Relaxed point defects in NiHfLi2O4 (P4122)

Each is one defect in a periodic cell, named by the atoms that it adds and removes. Nearby atoms may have rearranged, and its site needn't be the most stable one. Unless it was free, the lattice is the bulk crystal's, which may come from another functional.

One O vacancy (Hf16Li32Ni16O63), relaxed in r2SCAN+U:
127
Lattice="5.9152 0 -8.8312 0 0 -17.6624 0 11.8303 0" pbc="T T T"
Ni 4.7 0.212 -24.352
O 5.881 7.394 -24.379
Ni 4.446 5.917 -24.287
O 5.863 4.392 -24.185
O 4.492 0.007 -22.217
O 4.427 5.88 -22.177
Hf 2.992 1.343 -22.104
Ni 5.9 4.446 -22.07
Li 5.912 7.27 -22.086
Li 2.945 4.402 -22.044
O 4.413 8.822 -21.979
O 4.414 2.919 -21.934
O 3.024 1.491 -20.007
O 3.011 7.416 -20.002
Li 1.508 2.933 -19.882
Hf 4.565 2.954 -19.857
Li 4.555 5.919 -19.882
Li 1.512 8.888 -19.916
Hf 4.571 8.88 -19.896
Li 4.554 11.828 -19.83
O 3.005 4.41 -19.745
O 3.024 10.334 -19.747
O 1.506 0.017 -17.752
O 4.404 3.008 -17.775
O 1.474 5.942 -17.757
O 4.421 8.915 -17.805
Li 2.943 1.492 -17.657
Hf 2.947 4.57 -17.673
Li 5.904 4.56 -17.66
Li 2.954 7.424 -17.694
Ni 5.9 7.373 -17.669
Li 0.02 10.472 -17.657
Hf 2.972 10.465 -17.671
O 4.441 0.024 -17.569
O 4.418 5.942 -17.562
Ni 0.01 1.44 -17.51
O 1.497 3.008 -17.519
O 1.509 8.916 -17.539
O 5.885 1.483 -15.555
O 2.882 4.4 -15.575
O 5.867 7.388 -15.555
O 2.92 10.315 -15.58
Li 4.415 2.953 -15.462
Hf 1.35 8.863 -15.458
Li 1.473 11.767 -15.486
Ni 4.469 11.82 -15.457
Hf 1.375 2.979 -15.449
O 5.868 4.426 -15.353
Li 1.354 5.921 -15.44
Ni 4.449 5.914 -15.449
Li 4.401 8.867 -15.424
O 5.879 10.339 -15.355
O 0.013 10.377 -15.371
O 2.874 1.484 -15.328
O 2.899 7.401 -15.322
O 1.468 2.863 -13.381
O 1.498 8.812 -13.375
O 4.444 11.797 -13.356
O 4.424 5.878 -13.332
Ni 0.017 10.382 -13.259
Hf 2.972 1.334 -13.231
Ni 5.906 4.449 -13.239
Hf 2.95 7.258 -13.235
Li 5.908 7.271 -13.23
Li 2.965 10.312 -13.225
Li 0.041 1.336 -13.053
O 4.406 2.901 -13.105
Li 2.955 4.403 -13.145
O 1.478 5.871 -13.149
O 4.41 8.816 -13.115
O 1.511 11.779 -13.118
O 3.009 7.414 -11.154
O 3.02 1.493 -11.149
O 0.026 4.429 -11.127
O 0.036 10.348 -11.138
Li 4.578 0.005 -10.951
Li 1.513 2.942 -10.974
Hf 4.589 2.931 -11.008
Ni 1.446 5.916 -11.041
Li 4.557 5.911 -11.047
O 0.025 7.397 -10.952
Li 1.513 8.871 -10.981
Hf 4.567 8.88 -11.029
Ni 1.48 11.811 -11.014
O 0.038 1.479 -10.943
O 3.005 4.41 -10.926
O 3.017 10.326 -10.887
O 1.493 0.031 -8.909
O 4.398 3.029 -8.937
Hf 2.941 4.584 -8.85
O 1.466 5.954 -8.935
O 4.425 8.927 -8.941
O 4.444 0.031 -8.758
Ni 0.005 1.45 -8.825
Li 2.967 1.511 -8.787
Li 5.902 4.548 -8.832
Li 2.956 7.431 -8.822
Ni 5.912 7.373 -8.831
Li 0.012 10.463 -8.839
Hf 2.973 10.485 -8.781
O 1.488 3.018 -8.714
O 4.423 5.95 -8.733
O 1.497 8.924 -8.713
O 2.884 4.434 -6.76
Li 4.337 3.044 -6.697
O 2.883 10.302 -6.73
Hf 1.342 2.963 -6.622
Li 1.347 5.91 -6.623
Hf 1.331 8.858 -6.63
Li 4.404 8.904 -6.604
Li 1.375 11.815 -6.613
O 2.936 1.542 -6.523
O 2.893 7.403 -6.504
Li 2.998 10.331 -4.577
O 1.506 2.897 -4.544
O 1.492 8.807 -4.541
Li 0.02 1.352 -4.391
Hf 2.949 7.257 -4.422
Ni 0.012 10.374 -4.414
O 1.477 5.877 -4.313
O 1.513 11.797 -4.337
O 0.031 4.426 -2.296
O 0.039 10.346 -2.307
Ni 1.47 0.003 -2.208
Ni 1.448 5.916 -2.208
O 0.049 1.483 -2.107
O 0.027 7.399 -2.11
